Relaxed crystal structures

LiGdHfO4 (I-4m2), relaxed in r2SCAN:
{"group": "I-4m2", "cell": {"a": 4.257, "c": 10.513}, "sites": [["Li", "2a", 0, 0, 0], ["Gd", "2b", 0, 0, 0.5], ["Hf", "2c", 0, 0.5, 0.25], ["O", "4e", 0, 0, 0.2727], ["O", "4f", 0, 0.5, 0.0514]]}

LiGdHfO4 (Pbcm), relaxed in r2SCAN:
{"group": "Pbcm", "cell": {"a": 11.823, "b": 5.613, "c": 5.505}, "sites": [["Li", "4c", 0.4935, 0.25, 0], ["Gd", "4d", 0.1109, 0.4718, 0.25], ["Hf", "4d", 0.2786, -0.0097, 0.25], ["O", "4c", 0.2514, 0.25, 0], ["O", "4c", 0.2162, 0.75, 0], ["O", "4d", 0.0676, 0.0762, 0.25], ["O", "4d", 0.4413, 0.9674, 0.25]]}

LiGdHfO4 (Pnma), relaxed in r2SCAN:
{"group": "Pbnm", "cell": {"a": 5.182, "b": 10.964, "c": 6.383}, "sites": [["Hf", "4a", 0, 0, 0], ["Gd", "4c", 0.0178, 0.2796, 0.25], ["Li", "4c", 0.9294, 0.5942, 0.25], ["O", "4c", 0.2096, 0.0767, 0.25], ["O", "4c", 0.772, 0.9361, 0.25], ["O", "8d", 0.2779, 0.3429, -0.0142]]}

LiGdHfO4 (P4122), relaxed in r2SCAN:
{"group": "P4_122", "cell": {"a": 6.612, "c": 9.247}, "sites": [["Hf", "4a", 0, 0.2369, 0], ["Gd", "4b", 0.5, 0.2343, 0], ["Li", "4c", 0.238, 0.238, 0.375], ["O", "8d", -0.012, 0.228, 0.2276], ["O", "8d", 0.5503, 0.2285, 0.2465]]}

LiGdHfO4 (P2/c), relaxed in r2SCAN:
{"group": "P2/c", "cell": {"a": 5.404, "b": 5.964, "c": 5.359, "beta": 93.68}, "sites": [["Li", "2e", 0, 0.1183, 0.25], ["Gd", "2f", 0.5, 0.196, 0.25], ["Hf", "2e", 0, 0.6571, 0.25], ["O", "4g", 0.2006, 0.3878, 0.4331], ["O", "4g", 0.2354, 0.1085, 0.9139]]}

LiGdHfO4 (P4/nmm), relaxed in r2SCAN:
{"group": "P4/nmm", "origin": 2, "cell": {"a": 3.885, "c": 12.395}, "sites": [["Li", "2a", 0.75, 0.25, 0], ["Gd", "2c", 0.25, 0.25, 0.4038], ["Hf", "2c", 0.25, 0.25, 0.7851], ["O", "2b", 0.75, 0.25, 0.5], ["O", "2c", 0.25, 0.25, 0.941], ["O", "4f", 0.75, 0.25, 0.2675]]}

LiGdHfO4 (P21/m), relaxed in r2SCAN:
{"group": "P2_1/m", "cell": {"a": 5.889, "b": 6.31, "c": 5.219, "beta": 109.43}, "sites": [["Hf", "2a", 0, 0, 0], ["Gd", "2e", 0.5398, 0.25, 0.337], ["Li", "2e", 0.1093, 0.25, 0.5232], ["O", "4f", 0.2488, 0.0087, 0.3874], ["O", "2e", 0.1997, 0.25, 0.9154], ["O", "2e", 0.8222, 0.25, 0.122]]}

LiGdHfO4 (Pnnm), relaxed in r2SCAN:
{"group": "Pnnm", "cell": {"a": 5.303, "b": 10.261, "c": 6.467}, "sites": [["Hf", "4e", 0, 0, 0.2486], ["Gd", "4g", 0.0471, 0.3016, 0], ["Li", "4g", 0.0829, 0.3808, 0.5], ["O", "4g", 0.2254, 0.0714, 0], ["O", "4g", 0.2382, 0.0412, 0.5], ["O", "8h", 0.3062, 0.3268, 0.2754]]}

LiGdHfO4 (C2/m), relaxed in r2SCAN:
{"group": "C2/m", "cell": {"a": 21.578, "b": 6.411, "c": 5.212, "beta": 89.28}, "sites": [["Hf", "4g", 0, 0.2539, 0], ["Hf", "4f", 0.25, 0.25, 0.5], ["Gd", "4i", 0.1413, 0, 0.0283], ["Gd", "4i", 0.1066, 0.5, 0.5244], ["Li", "4i", 0.0547, 0, 0.5755], ["Li", "4i", 0.2009, 0.5, 0.0744], ["O", "4i", 0.0361, 0, 0.2202], ["O", "4i", 0.0303, 0.5, 0.2248], ["O", "8j", 0.0807, 0.2293, 0.7849], ["O", "4i", 0.2122, 0.5, 0.7135], ["O", "4i", 0.2186, 0, 0.7295], ["O", "8j", 0.1696, 0.2659, 0.2867]]}

LiGdHfO4 (Pnma), relaxed in r2SCAN+rVV10:
{"group": "Pbnm", "cell": {"a": 5.167, "b": 10.918, "c": 6.372}, "sites": [["Hf", "4a", 0, 0, 0], ["Gd", "4c", 0.0187, 0.28, 0.25], ["Li", "4c", 0.9291, 0.595, 0.25], ["O", "4c", 0.211, 0.0765, 0.25], ["O", "4c", 0.7716, 0.9363, 0.25], ["O", "8d", 0.2784, 0.3423, -0.0147]]}

LiGdHfO4 (Pnnm), relaxed in r2SCAN+rVV10:
{"group": "Pnnm", "cell": {"a": 5.296, "b": 10.175, "c": 6.459}, "sites": [["Hf", "4e", 0, 0, 0.2481], ["Gd", "4g", 0.0491, 0.303, 0], ["Li", "4g", 0.0826, 0.379, 0.5], ["O", "4g", 0.2264, 0.0713, 0], ["O", "4g", 0.2393, 0.0393, 0.5], ["O", "8h", 0.3076, 0.3253, 0.2759]]}

LiGdHfO4 (Pnma), relaxed in r2SCAN:
{"group": "Pnma", "cell": {"a": 8.534, "b": 4.032, "c": 9.808}, "sites": [["Li", "4c", 0.1845, 0.25, 0.1981], ["Gd", "4c", 0.0284, 0.25, 0.6691], ["Hf", "4c", 0.3491, 0.25, 0.4699], ["O", "4c", 0.1059, 0.25, 0.9851], ["O", "4c", 0.1167, 0.25, 0.4424], ["O", "4c", 0.3103, 0.25, 0.6809], ["O", "4c", 0.4097, 0.25, 0.2681]]}

LiGdHfO4 (Pnma), relaxed in r2SCAN+rVV10:
{"group": "Pnma", "cell": {"a": 8.497, "b": 4.025, "c": 9.773}, "sites": [["Li", "4c", 0.1842, 0.25, 0.1984], ["Gd", "4c", 0.0277, 0.25, 0.6688], ["Hf", "4c", 0.349, 0.25, 0.4697], ["O", "4c", 0.1063, 0.25, 0.9851], ["O", "4c", 0.1158, 0.25, 0.4418], ["O", "4c", 0.3098, 0.25, 0.6813], ["O", "4c", 0.41, 0.25, 0.268]]}
